Relaxed crystal structures

Bi2MgI2 (P-3m1), relaxed in r2SCAN+rVV10:
{"group": "P-3m1", "cell": {"a": 4.221, "c": 11.964}, "sites": [["Bi", "2d", "1/3", "2/3", 0.5728], ["Mg", "1a", 0, 0, 0], ["I", "2d", "1/3", "2/3", 0.1377]]}

BiCu2I2 (P-3m1), relaxed in r2SCAN+rVV10:
{"group": "P-3m1", "cell": {"a": 4.144, "c": 19.53}, "sites": [["Bi", "2d", "1/3", "2/3", 0.0454], ["I", "2d", "1/3", "2/3", 0.7805], ["Cu", "2d", "1/3", "2/3", 0.2813], ["Cu", "2d", "1/3", "2/3", 0.6486], ["I", "2d", "1/3", "2/3", 0.4131]]}

Li2BiI2 (P-3m1), relaxed in r2SCAN+rVV10:
{"group": "P-3m1", "cell": {"a": 4.502, "c": 18.974}, "sites": [["Bi", "2d", "1/3", "2/3", 0.0429], ["I", "2d", "1/3", "2/3", 0.7796], ["Li", "2d", "1/3", "2/3", 0.2588], ["Li", "2d", "1/3", "2/3", 0.6309], ["I", "2d", "1/3", "2/3", 0.4076]]}

Bi2MgI2 (R-3m), relaxed in r2SCAN:
{"group": "R-3m", "cell": {"a": 4.25, "c": 37.706}, "sites": [["Bi", "6c", 0, 0, 0.1437], ["Mg", "3a", 0, 0, 0], ["I", "6c", 0, 0, 0.2897]]}

Bi2MgI2 (P-3m1), relaxed in r2SCAN+rVV10:
{"group": "P-3m1", "cell": {"a": 4.258, "c": 23.185}, "sites": [["Bi", "2d", "1/3", "2/3", 0.0606], ["Bi", "2c", 0, 0, 0.135], ["I", "2d", "1/3", "2/3", 0.2834], ["Mg", "2c", 0, 0, 0.354], ["I", "2d", "1/3", "2/3", 0.5757]]}

Bi2MgI2 (R-3m), relaxed in r2SCAN+rVV10:
{"group": "R-3m", "cell": {"a": 4.272, "c": 102.912}, "sites": [["Mg", "3a", 0, 0, 0], ["Mg", "6c", 0, 0, 0.0657], ["I", "6c", 0, 0, 0.3492], ["I", "6c", 0, 0, 0.7166], ["I", "6c", 0, 0, 0.4149], ["Bi", "6c", 0, 0, 0.1149], ["Bi", "6c", 0, 0, 0.465], ["Bi", "6c", 0, 0, 0.825]]}
